Relaxed structures from a DFT study of the reaction As (second layer) + Ge (top layer) → As (top layer) + Ge (second layer) (direct exchange between the top two layers; the two bonded atoms swap places directly, with no adatom or vacancy to help) on clean Ge(001)-2×1

They can include metastable forms and reference structures, such as a clean host or a free molecule. Learned potentials proposed many of the starting structures, and made any amorphous part.

A slab (AsGe111H32, net moment 1 μB), relaxed in r2SCAN+rVV10 with the first 64 atoms held:
144
Lattice="16.001 0 0 0 16.001 0 0 0 22.5" pbc="T T F"
H 2 0.829 6
H 6 0.829 6
H 10.001 0.829 6
H 14.001 0.829 6
H 2 3.171 6
H 6 3.171 6
H 10.001 3.171 6
H 14.001 3.171 6
H 2 4.829 6
H 6 4.829 6
H 10.001 4.829 6
H 14.001 4.829 6
H 2 7.171 6
H 6 7.171 6
H 10.001 7.171 6
H 14.001 7.171 6
H 2 8.83 6
H 6 8.83 6
H 10.001 8.83 6
H 14.001 8.83 6
H 2 11.172 6
H 6 11.172 6
H 10.001 11.172 6
H 14.001 11.172 6
H 2 12.83 6
H 6 12.83 6
H 10.001 12.83 6
H 14.001 12.83 6
H 2 15.172 6
H 6 15.172 6
H 10.001 15.172 6
H 14.001 15.172 6
Ge 2 2 7
Ge 6 2 7
Ge 10.001 2 7
Ge 14.001 2 7
Ge 2 6 7
Ge 6 6 7
Ge 10.001 6 7
Ge 14.001 6 7
Ge 2 10.001 7
Ge 6 10.001 7
Ge 10.001 10.001 7
Ge 14.001 10.001 7
Ge 2 14.001 7
Ge 6 14.001 7
Ge 10.001 14.001 7
Ge 14.001 14.001 7
Ge 0 2 8.414
Ge 4 2 8.414
Ge 8.001 2 8.414
Ge 12.001 2 8.414
Ge 0 6 8.414
Ge 4 6 8.414
Ge 8.001 6 8.414
Ge 12.001 6 8.414
Ge 0 10.001 8.414
Ge 4 10.001 8.414
Ge 8.001 10.001 8.414
Ge 12.001 10.001 8.414
Ge 0 14.001 8.414
Ge 4 14.001 8.414
Ge 8.001 14.001 8.414
Ge 12.001 14.001 8.414
Ge 7.945 0 9.828
Ge 12.008 0.001 9.827
Ge 15.933 0 9.824
Ge 4.051 3.999 9.817
Ge 7.987 3.999 9.815
Ge 12.051 4 9.829
Ge 15.981 4.001 9.824
Ge 4.016 7.999 9.825
Ge 7.954 8.002 9.82
Ge 12.024 8.001 9.82
Ge 15.945 8.001 9.823
Ge 4.064 12.001 9.823
Ge 7.992 12.002 9.825
Ge 12.056 12.001 9.829
Ge 15.986 12.002 9.825
Ge 4.009 15.999 9.824
Ge 2.026 3.999 11.145
Ge 1.975 8.002 11.15
Ge 9.984 8.038 11.145
Ge 2.033 12.002 11.143
Ge 1.963 15.999 11.145
Ge 10.011 3.987 11.156
Ge 10.027 12.01 11.16
Ge 9.971 15.997 11.164
Ge 13.966 0.001 11.331
Ge 6.027 3.97 11.305
Ge 14.024 4 11.33
Ge 5.987 8.024 11.319
Ge 13.979 8.007 11.327
Ge 6.034 12 11.324
Ge 14.029 12.003 11.329
Ge 5.969 15.984 11.322
Ge 1.989 2 12.531
Ge 2.019 5.998 12.535
Ge 10.07 6.022 12.484
Ge 2.007 10.004 12.535
Ge 10.019 10.017 12.549
Ge 1.999 14 12.537
Ge 10.002 14.003 12.549
Ge 9.994 1.998 12.552
Ge 5.968 5.986 12.731
Ge 5.974 1.983 12.778
Ge 13.991 2.001 12.794
Ge 14.009 6.005 12.78
Ge 6.013 10.01 12.796
Ge 14.006 10.004 12.793
Ge 6.007 13.992 12.794
Ge 13.995 14.002 12.792
As 8.131 6.046 14.025
Ge 8.048 1.81 14.112
Ge 0.079 1.865 14.13
Ge 3.898 2.121 14.123
Ge 11.904 2.122 14.139
Ge 11.919 5.91 14.127
Ge 0.098 6.127 14.126
Ge 0.094 9.869 14.127
Ge 8.102 9.862 14.121
Ge 3.922 10.135 14.126
Ge 11.925 10.147 14.132
Ge 3.917 13.864 14.127
Ge 11.914 13.875 14.135
Ge 0.083 14.126 14.127
Ge 8.092 14.105 14.135
Ge 3.927 5.865 14.154
Ge 9.023 3.909 14.845
Ge 0.985 3.993 14.916
Ge 3.027 8.007 14.915
Ge 11.044 8.029 14.924
Ge 0.987 11.999 14.915
Ge 9.01 11.981 14.9
Ge 3.009 15.989 14.911
Ge 11.005 15.995 14.902
Ge 11.369 4.031 15.728
Ge 0.637 7.997 15.74
Ge 8.638 7.951 15.708
Ge 3.379 12 15.745
Ge 11.38 12.007 15.745
Ge 0.622 15.994 15.741
Ge 8.63 15.976 15.748
Ge 3.379 3.982 15.754

A slab (AsGe111H32, net moment 1 μB), relaxed in r2SCAN+rVV10 with the first 64 atoms held:
144
Lattice="16.001 0 0 0 16.001 0 0 0 22.5" pbc="T T F"
H 2 0.829 6
H 6 0.829 6
H 10.001 0.829 6
H 14.001 0.829 6
H 2 3.171 6
H 6 3.171 6
H 10.001 3.171 6
H 14.001 3.171 6
H 2 4.829 6
H 6 4.829 6
H 10.001 4.829 6
H 14.001 4.829 6
H 2 7.171 6
H 6 7.171 6
H 10.001 7.171 6
H 14.001 7.171 6
H 2 8.83 6
H 6 8.83 6
H 10.001 8.83 6
H 14.001 8.83 6
H 2 11.172 6
H 6 11.172 6
H 10.001 11.172 6
H 14.001 11.172 6
H 2 12.83 6
H 6 12.83 6
H 10.001 12.83 6
H 14.001 12.83 6
H 2 15.172 6
H 6 15.172 6
H 10.001 15.172 6
H 14.001 15.172 6
Ge 2 2 7
Ge 6 2 7
Ge 10.001 2 7
Ge 14.001 2 7
Ge 2 6 7
Ge 6 6 7
Ge 10.001 6 7
Ge 14.001 6 7
Ge 2 10.001 7
Ge 6 10.001 7
Ge 10.001 10.001 7
Ge 14.001 10.001 7
Ge 2 14.001 7
Ge 6 14.001 7
Ge 10.001 14.001 7
Ge 14.001 14.001 7
Ge 0 2 8.414
Ge 4 2 8.414
Ge 8.001 2 8.414
Ge 12.001 2 8.414
Ge 0 6 8.414
Ge 4 6 8.414
Ge 8.001 6 8.414
Ge 12.001 6 8.414
Ge 0 10.001 8.414
Ge 4 10.001 8.414
Ge 8.001 10.001 8.414
Ge 12.001 10.001 8.414
Ge 0 14.001 8.414
Ge 4 14.001 8.414
Ge 8.001 14.001 8.414
Ge 12.001 14.001 8.414
Ge 7.981 0 9.819
Ge 12.063 -0.001 9.82
Ge 15.987 -0.001 9.821
Ge 4.017 4.003 9.828
Ge 7.946 4.002 9.825
Ge 12.02 4 9.822
Ge 15.938 4.002 9.825
Ge 4.058 8.003 9.818
Ge 7.988 7.996 9.83
Ge 12.065 7.997 9.822
Ge 15.989 8.003 9.824
Ge 4.017 11.998 9.83
Ge 7.943 12.001 9.829
Ge 12.012 12.004 9.826
Ge 15.934 12 9.825
Ge 4.056 15.999 9.819
Ge 1.969 4.002 11.146
Ge 9.98 4.005 11.146
Ge 2.033 8.004 11.145
Ge 10.038 8.003 11.149
Ge 1.965 11.997 11.145
Ge 2.029 15.999 11.143
Ge 10.026 15.984 11.133
Ge 9.973 11.989 11.155
Ge 5.982 4.014 11.333
Ge 13.969 4.008 11.335
Ge 6.017 8.019 11.32
Ge 14.032 8.013 11.323
Ge 5.977 11.987 11.339
Ge 13.965 11.998 11.331
Ge 6.022 15.989 11.319
Ge 14.031 15.994 11.324
Ge 1.997 1.999 12.531
Ge 10.018 1.993 12.507
Ge 1.997 6.002 12.533
Ge 1.994 10 12.542
Ge 9.981 9.992 12.534
Ge 1.996 14 12.531
Ge 10.003 14.003 12.539
Ge 10.014 5.984 12.553
Ge 5.964 1.996 12.763
Ge 14.011 1.993 12.778
Ge 5.979 6.026 12.788
Ge 13.999 6.022 12.79
Ge 6.02 9.993 12.817
Ge 13.97 10.002 12.798
Ge 5.991 13.996 12.79
Ge 13.994 14 12.793
Ge 11.923 1.837 14.103
Ge 3.902 1.871 14.132
Ge 8.064 2.022 14.064
Ge 0.087 2.129 14.126
Ge 0.084 5.882 14.123
Ge 3.903 6.145 14.138
Ge 8.093 6.156 14.072
Ge 3.916 9.868 14.131
Ge 11.873 9.859 14.136
Ge 8.138 10.012 14.119
Ge 0.066 10.133 14.127
Ge 8.074 13.823 14.13
Ge 0.082 13.87 14.126
Ge 3.905 14.127 14.127
Ge 11.909 14.127 14.14
Ge 11.924 6.234 14.152
Ge 11.179 4.035 14.834
Ge 3.012 4.009 14.912
Ge 0.977 8.012 14.918
Ge 3.009 11.995 14.914
Ge 10.979 11.994 14.888
Ge 9.006 15.933 14.941
Ge 0.983 15.999 14.914
Ge 8.752 4.07 15.247
As 8.563 8.04 15.551
Ge 0.619 4.006 15.735
Ge 8.606 11.931 15.707
Ge 0.617 12.001 15.74
Ge 3.374 15.997 15.745
Ge 11.401 0.001 15.757
Ge 3.367 8.012 15.755
Ge 11.181 8.043 15.776

A slab (AsGe111H32, net moment 1 μB), relaxed in r2SCAN+rVV10 with the first 64 atoms held:
144
Lattice="16.001 0 0 0 16.001 0 0 0 22.5" pbc="T T F"
H 2 0.829 6
H 6 0.829 6
H 10.001 0.829 6
H 14.001 0.829 6
H 2 3.171 6
H 6 3.171 6
H 10.001 3.171 6
H 14.001 3.171 6
H 2 4.829 6
H 6 4.829 6
H 10.001 4.829 6
H 14.001 4.829 6
H 2 7.171 6
H 6 7.171 6
H 10.001 7.171 6
H 14.001 7.171 6
H 2 8.83 6
H 6 8.83 6
H 10.001 8.83 6
H 14.001 8.83 6
H 2 11.172 6
H 6 11.172 6
H 10.001 11.172 6
H 14.001 11.172 6
H 2 12.83 6
H 6 12.83 6
H 10.001 12.83 6
H 14.001 12.83 6
H 2 15.172 6
H 6 15.172 6
H 10.001 15.172 6
H 14.001 15.172 6
Ge 2 2 7
Ge 6 2 7
Ge 10.001 2 7
Ge 14.001 2 7
Ge 2 6 7
Ge 6 6 7
Ge 10.001 6 7
Ge 14.001 6 7
Ge 2 10.001 7
Ge 6 10.001 7
Ge 10.001 10.001 7
Ge 14.001 10.001 7
Ge 2 14.001 7
Ge 6 14.001 7
Ge 10.001 14.001 7
Ge 14.001 14.001 7
Ge 0 2 8.414
Ge 4 2 8.414
Ge 8.001 2 8.414
Ge 12.001 2 8.414
Ge 0 6 8.414
Ge 4 6 8.414
Ge 8.001 6 8.414
Ge 12.001 6 8.414
Ge 0 10.001 8.414
Ge 4 10.001 8.414
Ge 8.001 10.001 8.414
Ge 12.001 10.001 8.414
Ge 0 14.001 8.414
Ge 4 14.001 8.414
Ge 8.001 14.001 8.414
Ge 12.001 14.001 8.414
Ge 4.063 0.001 9.825
Ge 12.061 -0.001 9.825
Ge 15.984 0.002 9.827
Ge 4.01 4 9.822
Ge 7.949 4 9.82
Ge 12.025 4 9.817
Ge 15.937 4 9.826
Ge 4.063 7.999 9.825
Ge 7.986 8.003 9.82
Ge 12.061 8.001 9.825
Ge 15.984 7.999 9.828
Ge 4.016 12 9.827
Ge 7.939 12.001 9.824
Ge 12.012 12 9.826
Ge 15.937 12.001 9.823
Ge 7.984 15.999 9.819
Ge 2.031 0 11.145
Ge 1.967 3.999 11.147
Ge 9.985 4.001 11.132
Ge 2.032 8 11.145
Ge 10.025 8.01 11.141
Ge 1.968 12 11.144
Ge 9.967 12.001 11.149
Ge 10.024 15.995 11.14
Ge 6.034 -0.002 11.331
Ge 14.026 0.004 11.337
Ge 5.975 4 11.313
Ge 13.972 4 11.338
Ge 6.034 8.002 11.33
Ge 14.026 7.995 11.336
Ge 5.975 12.001 11.334
Ge 13.971 12 11.329
Ge 2.002 1.999 12.537
Ge 10.043 2 12.501
Ge 2.003 6.001 12.535
Ge 10.043 6.003 12.5
Ge 2.002 10.001 12.535
Ge 10.006 10.003 12.539
Ge 2.002 14.001 12.533
Ge 10.004 14.002 12.534
Ge 5.992 2.011 12.782
Ge 13.989 2.003 12.806
Ge 5.991 5.989 12.782
Ge 13.989 5.997 12.808
Ge 6.006 9.998 12.795
Ge 14.004 10 12.79
Ge 6.005 14.002 12.797
Ge 14.003 14 12.791
Ge 3.914 1.873 14.136
Ge 11.88 1.898 14.117
Ge 0.085 2.129 14.13
Ge 8.125 2.094 14.055
Ge 0.087 5.869 14.13
Ge 8.126 5.905 14.054
Ge 3.914 6.13 14.136
Ge 11.879 6.099 14.118
Ge 3.917 9.872 14.129
Ge 11.921 9.87 14.131
Ge 0.089 10.129 14.129
Ge 8.094 10.123 14.136
Ge 0.089 13.87 14.128
Ge 8.096 13.875 14.134
Ge 3.914 14.132 14.128
Ge 11.916 14.127 14.126
Ge 0.987 0 14.916
Ge 3.013 4.001 14.922
Ge 0.988 7.998 14.915
Ge 9.036 8.009 14.936
Ge 3.016 12.002 14.915
Ge 11.017 11.997 14.914
Ge 9.038 15.99 14.94
Ge 11.218 3.998 15.247
As 8.7 3.999 15.532
Ge 11.42 0.012 15.728
Ge 0.623 3.999 15.745
Ge 3.38 8.005 15.746
Ge 11.416 7.985 15.728
Ge 0.626 11.999 15.743
Ge 8.626 11.999 15.747
Ge 3.379 15.999 15.746

A slab (AsGe111H32, net moment 1 μB), relaxed in r2SCAN+rVV10 with the first 64 atoms held:
144
Lattice="16.001 0 0 0 16.001 0 0 0 22.5" pbc="T T F"
H 2 0.829 6
H 6 0.829 6
H 10.001 0.829 6
H 14.001 0.829 6
H 2 3.171 6
H 6 3.171 6
H 10.001 3.171 6
H 14.001 3.171 6
H 2 4.829 6
H 6 4.829 6
H 10.001 4.829 6
H 14.001 4.829 6
H 2 7.171 6
H 6 7.171 6
H 10.001 7.171 6
H 14.001 7.171 6
H 2 8.83 6
H 6 8.83 6
H 10.001 8.83 6
H 14.001 8.83 6
H 2 11.172 6
H 6 11.172 6
H 10.001 11.172 6
H 14.001 11.172 6
H 2 12.83 6
H 6 12.83 6
H 10.001 12.83 6
H 14.001 12.83 6
H 2 15.172 6
H 6 15.172 6
H 10.001 15.172 6
H 14.001 15.172 6
Ge 2 2 7
Ge 6 2 7
Ge 10.001 2 7
Ge 14.001 2 7
Ge 2 6 7
Ge 6 6 7
Ge 10.001 6 7
Ge 14.001 6 7
Ge 2 10.001 7
Ge 6 10.001 7
Ge 10.001 10.001 7
Ge 14.001 10.001 7
Ge 2 14.001 7
Ge 6 14.001 7
Ge 10.001 14.001 7
Ge 14.001 14.001 7
Ge 0 2 8.414
Ge 4 2 8.414
Ge 8.001 2 8.414
Ge 12.001 2 8.414
Ge 0 6 8.414
Ge 4 6 8.414
Ge 8.001 6 8.414
Ge 12.001 6 8.414
Ge 0 10.001 8.414
Ge 4 10.001 8.414
Ge 8.001 10.001 8.414
Ge 12.001 10.001 8.414
Ge 0 14.001 8.414
Ge 4 14.001 8.414
Ge 8.001 14.001 8.414
Ge 12.001 14.001 8.414
Ge 4.063 0 9.824
Ge 7.993 -0.001 9.825
Ge 12.055 0 9.829
Ge 15.985 0 9.826
Ge 4.018 4.003 9.824
Ge 7.956 3.998 9.822
Ge 12.024 4 9.821
Ge 15.945 4.001 9.823
Ge 4.05 8.002 9.818
Ge 7.989 8.002 9.815
Ge 12.05 8 9.83
Ge 15.981 8.002 9.825
Ge 4.011 12.002 9.824
Ge 7.946 12 9.828
Ge 12.009 11.999 9.827
Ge 15.933 12.001 9.825
Ge 2.032 0.003 11.145
Ge 1.976 4.004 11.147
Ge 9.985 3.959 11.148
Ge 2.027 8.006 11.143
Ge 1.963 12.007 11.142
Ge 10.012 8.011 11.159
Ge 9.971 11.995 11.161
Ge 10.027 15.986 11.162
Ge 6.034 -0.001 11.325
Ge 5.988 3.976 11.319
Ge 13.979 3.994 11.328
Ge 6.029 8.03 11.304
Ge 14.023 8.002 11.332
Ge 5.97 12.017 11.321
Ge 13.966 12.002 11.332
Ge 14.028 15.999 11.331
Ge 2.007 2.004 12.532
Ge 2.02 6.007 12.532
Ge 10.074 5.976 12.486
Ge 1.989 10.007 12.529
Ge 1.999 14.004 12.535
Ge 10 13.989 12.543
Ge 10.019 1.979 12.552
Ge 9.993 9.998 12.556
Ge 5.968 6.014 12.73
Ge 6.015 1.989 12.796
Ge 14.004 1.998 12.791
Ge 14.009 5.995 12.781
Ge 5.978 10.017 12.774
Ge 13.989 10.001 12.793
Ge 6.01 14.008 12.795
Ge 13.995 14.001 12.794
As 8.131 5.951 14.025
Ge 3.923 1.865 14.123
Ge 11.923 1.865 14.13
Ge 0.094 2.127 14.121
Ge 8.101 2.139 14.128
Ge 0.1 5.868 14.124
Ge 11.921 6.095 14.128
Ge 3.902 9.881 14.118
Ge 11.903 9.883 14.14
Ge 0.078 10.129 14.126
Ge 8.048 10.187 14.117
Ge 0.083 13.868 14.13
Ge 8.097 13.893 14.132
Ge 3.918 14.137 14.124
Ge 11.91 14.129 14.131
Ge 3.926 6.135 14.153
Ge 9.022 8.087 14.847
Ge 9.01 0.018 14.896
Ge 3.029 3.993 14.915
Ge 11.049 3.98 14.941
Ge 0.991 8.002 14.908
Ge 3.012 12.011 14.909
Ge 11.006 12.011 14.909
Ge 0.989 15.995 14.912
Ge 3.379 0 15.742
Ge 11.377 -0.001 15.738
Ge 0.639 3.997 15.736
Ge 8.641 4.05 15.714
Ge 3.381 8.02 15.746
Ge 11.368 7.973 15.727
Ge 0.623 11.997 15.744
Ge 8.629 12.024 15.752
